Relaxed structures: P-4m2 AlInP2(100) [zincblende (110)] on C2/m Gd3BiO3(100)

2 cells of AlInP2(100) on 1 of Gd3BiO3(100), with [010] along [010]; the film is strained by +3.7% and −1.6% in the plane and −1.1% along its normal. The learned potential PET-MAD placed the film on the substrate, for up to three pairs of terminations. DFT then relaxed up to 6 Å on each side of the interface, with the rest of the substrate held and the rest of the film rigid, and the same atoms of each slab alone.

The interface (10 Al, 8 Bi, 24 Gd, 10 In, 24 O and 20 P atoms), relaxed in r2SCAN+rVV10:
96
Lattice="3.9347 0 0 0 11.7942 0 0 0 56" pbc="T T F"
O 3.933 2.961 7.433
Bi 1.965 8.061 7.649
Gd 3.932 5.14 8.058
Gd 3.93 10.626 8.114
Gd 1.966 2.316 8.241
O 1.965 11.754 8.39
O 1.966 4.477 8.762
O 3.933 5.829 10.159
O 3.934 10.346 10.315
Gd 3.931 7.993 10.467
Gd 1.964 11.494 10.802
Bi 0 2.198 10.928
Gd 1.966 5.072 10.949
O 1.966 7.558 11.532
O 1.967 11.376 12.999
Gd 1.967 2.103 13.674
Bi 0 4.946 13.657
Gd 1.967 7.511 13.765
Gd 0 10.92 14.04
O 0 8.603 14.128
O 0 1.306 14.463
O 1.967 2.689 15.868
O 1.967 7.186 16.203
Gd 1.967 4.869 16.291
Gd 0 8.278 16.566
Gd 0 1.891 16.657
Bi 1.967 10.843 16.674
O 0 4.413 17.332
O 0 8.219 18.792
Bi 1.967 1.788 19.45
Gd 0 10.74 19.467
Gd 0 4.353 19.558
Gd 1.967 7.762 19.833
O 1.967 5.445 19.921
O 1.967 9.942 20.256
O 0 11.325 21.661
O 0 4.028 21.996
Gd 0 1.711 22.085
Gd 1.967 5.12 22.359
Bi 0 7.685 22.467
Gd 1.967 10.528 22.45
O 1.967 1.255 23.125
O 1.986 5.031 24.603
Gd 1.961 7.62 25.273
Bi 3.904 10.392 25.284
Gd 1.966 1.143 25.361
Gd 0 4.589 25.635
O 0.011 2.279 25.786
O 0.005 6.774 26.059
O 1.93 8.195 27.463
O 1.952 0.831 27.654
Gd 1.786 10.362 28.032
Gd 3.912 1.878 28.128
Gd 3.866 7.257 28.246
Bi 2.11 4.561 28.336
O 3.727 10.197 29.156
P 1.594 8.034 30.608
P 0.973 2.12 30.75
Al 3.589 9.427 30.785
Al 2.906 3.49 30.868
In 1.292 6.533 32.641
In 1.214 0.562 32.712
P 3.231 4.933 32.712
P 3.217 10.757 32.713
P 1.304 2.182 34.673
Al 3.268 3.541 34.669
P 1.23 8.069 34.669
Al 3.201 9.414 34.683
In 1.269 0.581 36.655
P 3.238 4.865 36.655
In 1.269 6.478 36.655
P 3.238 10.762 36.655
P 1.271 2.181 38.634
Al 3.238 3.527 38.633
P 1.271 8.078 38.634
Al 3.238 9.425 38.633
In 1.269 0.581 40.612
P 3.238 4.865 40.612
In 1.269 6.478 40.612
P 3.238 10.762 40.612
P 1.271 2.181 42.591
Al 3.238 3.527 42.591
P 1.271 8.078 42.591
Al 3.238 9.425 42.591
In 1.275 0.564 44.534
In 1.275 6.461 44.534
P 3.243 4.837 44.583
P 3.243 10.734 44.583
P 1.28 2.153 46.562
Al 3.247 3.501 46.604
P 1.28 8.05 46.562
Al 3.247 9.398 46.604
In 1.276 0.15 48.06
In 1.276 6.047 48.06
P 3.245 4.686 48.657
P 3.245 10.583 48.657

The strained slab of P-4m2 AlInP2(100) [zincblende (110)] alone (10 Al, 10 In and 20 P atoms), relaxed in r2SCAN+rVV10:
40
Lattice="3.9347 0 0 0 11.7942 0 0 0 32" pbc="T T F"
P 1.281 1.987 6.899
P 1.282 7.885 6.9
Al 3.248 3.044 7.591
Al 3.25 8.941 7.591
In 1.282 0.499 8.988
In 1.282 6.396 8.988
P 3.25 4.795 9.152
P 3.25 10.692 9.152
P 1.283 2.049 11.059
Al 3.25 3.417 11.119
P 1.283 7.947 11.059
Al 3.25 9.314 11.119
In 1.28 0.484 13.073
P 3.25 4.768 13.073
In 1.28 6.381 13.073
P 3.25 10.665 13.073
P 1.283 2.084 15.052
Al 3.25 3.431 15.051
P 1.283 7.982 15.052
Al 3.25 9.328 15.051
In 1.28 0.484 17.03
P 3.25 4.768 17.03
In 1.28 6.381 17.03
P 3.25 10.665 17.03
P 1.283 2.084 19.009
Al 3.25 3.431 19.009
P 1.283 7.982 19.009
Al 3.25 9.328 19.009
In 1.287 0.467 20.952
P 3.255 4.74 21
In 1.287 6.364 20.952
P 3.255 10.637 21
P 1.292 2.057 22.98
Al 3.259 3.404 23.022
P 1.292 7.954 22.98
Al 3.259 9.301 23.022
In 1.288 0.053 24.478
In 1.288 5.951 24.478
P 3.257 4.589 25.075
P 3.257 10.486 25.075

The interface (10 Al, 8 Bi, 24 Gd, 10 In, 24 O and 20 P atoms), relaxed in r2SCAN+rVV10:
96
Lattice="3.9347 0 0 0 11.7942 0 0 0 56" pbc="T T F"
O 3.933 2.961 7.322
Bi 1.965 8.061 7.537
Gd 3.932 5.14 7.946
Gd 3.93 10.626 8.002
Gd 1.966 2.316 8.129
O 1.965 11.754 8.278
O 1.966 4.477 8.65
O 3.933 5.829 10.047
O 3.934 10.346 10.203
Gd 3.931 7.993 10.355
Gd 1.964 11.494 10.69
Bi 0 2.198 10.816
Gd 1.966 5.072 10.837
O 1.966 7.558 11.42
O 1.967 11.376 12.887
Bi 0 4.946 13.546
Gd 1.967 2.103 13.562
Gd 1.967 7.511 13.653
Gd 0 10.92 13.928
O 0 8.603 14.017
O 0 1.306 14.351
O 1.967 2.689 15.756
O 1.967 7.186 16.091
Gd 1.967 4.869 16.18
Gd 0 1.891 16.545
Gd 0 8.278 16.454
Bi 1.967 10.843 16.562
O 0 4.413 17.221
O 0 8.219 18.68
Bi 1.967 1.788 19.339
Gd 0 4.353 19.446
Gd 0 10.74 19.355
Gd 1.967 7.762 19.721
O 1.967 5.445 19.81
O 1.967 9.942 20.145
O 0 11.325 21.549
O 0 4.028 21.884
Gd 0 1.711 21.973
Gd 1.967 5.12 22.248
Gd 1.967 10.528 22.338
Bi 0 7.685 22.355
O 1.967 1.255 23.014
O 1.968 5.05 24.488
Gd 1.996 1.157 25.246
Gd 1.932 7.614 25.157
Bi 3.913 10.401 25.151
Gd 3.922 4.602 25.512
O 0.036 2.287 25.649
O 3.905 6.78 25.951
O 1.883 8.19 27.355
O 2.018 0.872 27.556
Gd 1.812 10.374 27.874
Gd 0.045 1.946 28.006
Gd 3.847 7.397 28.133
Bi 2.067 4.585 28.176
O 3.752 9.815 28.837
P 0.752 1.726 30.746
P 1.388 7.646 30.72
In 2.689 3.374 30.785
In 3.397 9.225 30.966
Al 0.939 0.51 32.726
P 3.08 5.012 32.673
Al 1.143 6.368 32.687
P 2.938 10.948 32.717
P 1.079 1.817 34.707
In 3.053 3.423 34.666
P 1.011 7.691 34.682
In 2.971 9.299 34.687
Al 1.044 0.453 36.662
P 3.012 5.004 36.662
Al 1.044 6.35 36.662
P 3.012 10.901 36.662
P 1.044 1.791 38.641
In 3.009 3.404 38.64
P 1.044 7.688 38.641
In 3.009 9.301 38.64
Al 1.044 0.453 40.619
P 3.012 5.004 40.619
Al 1.044 6.35 40.619
P 3.012 10.901 40.619
P 1.044 1.791 42.598
In 3.009 3.404 42.597
P 1.044 7.688 42.598
In 3.009 9.301 42.597
Al 1.048 0.434 44.548
Al 1.048 6.331 44.548
P 3.016 4.971 44.606
P 3.016 10.868 44.606
P 1.054 1.812 46.508
P 1.054 7.71 46.508
In 3.022 3.409 46.669
In 3.022 9.306 46.669
Al 1.05 0.066 48.07
Al 1.05 5.963 48.07
P 3.019 4.906 48.747
P 3.019 10.803 48.747

The strained slab of P-4m2 AlInP2(100) [zincblende (110)] alone (10 Al, 10 In and 20 P atoms), relaxed in r2SCAN+rVV10:
40
Lattice="3.9347 0 0 0 11.7942 0 0 0 32" pbc="T T F"
P 1.043 1.616 6.917
P 1.043 7.513 6.917
In 3.01 2.988 7.502
In 3.011 8.885 7.502
Al 1.045 0.446 8.972
P 3.012 4.985 9.013
Al 1.045 6.344 8.972
P 3.013 10.882 9.013
P 1.046 1.765 11.004
In 3.013 3.384 11.03
P 1.046 7.662 11.004
In 3.013 9.281 11.03
Al 1.045 0.444 12.99
P 3.013 4.995 12.991
Al 1.045 6.341 12.99
P 3.013 10.892 12.991
P 1.045 1.781 14.97
In 3.01 3.394 14.969
P 1.045 7.678 14.97
In 3.01 9.291 14.969
Al 1.045 0.444 16.948
P 3.013 4.995 16.948
Al 1.045 6.341 16.948
P 3.013 10.892 16.948
P 1.045 1.781 18.927
In 3.01 3.394 18.926
P 1.045 7.678 18.927
In 3.01 9.291 18.926
Al 1.049 0.424 20.877
P 3.017 4.961 20.935
Al 1.049 6.321 20.877
P 3.017 10.859 20.935
P 1.054 1.803 22.836
P 1.054 7.7 22.836
In 3.023 3.399 22.997
In 3.023 9.296 22.997
Al 1.051 0.057 24.399
Al 1.051 5.954 24.399
P 3.019 4.897 25.076
P 3.019 10.794 25.076
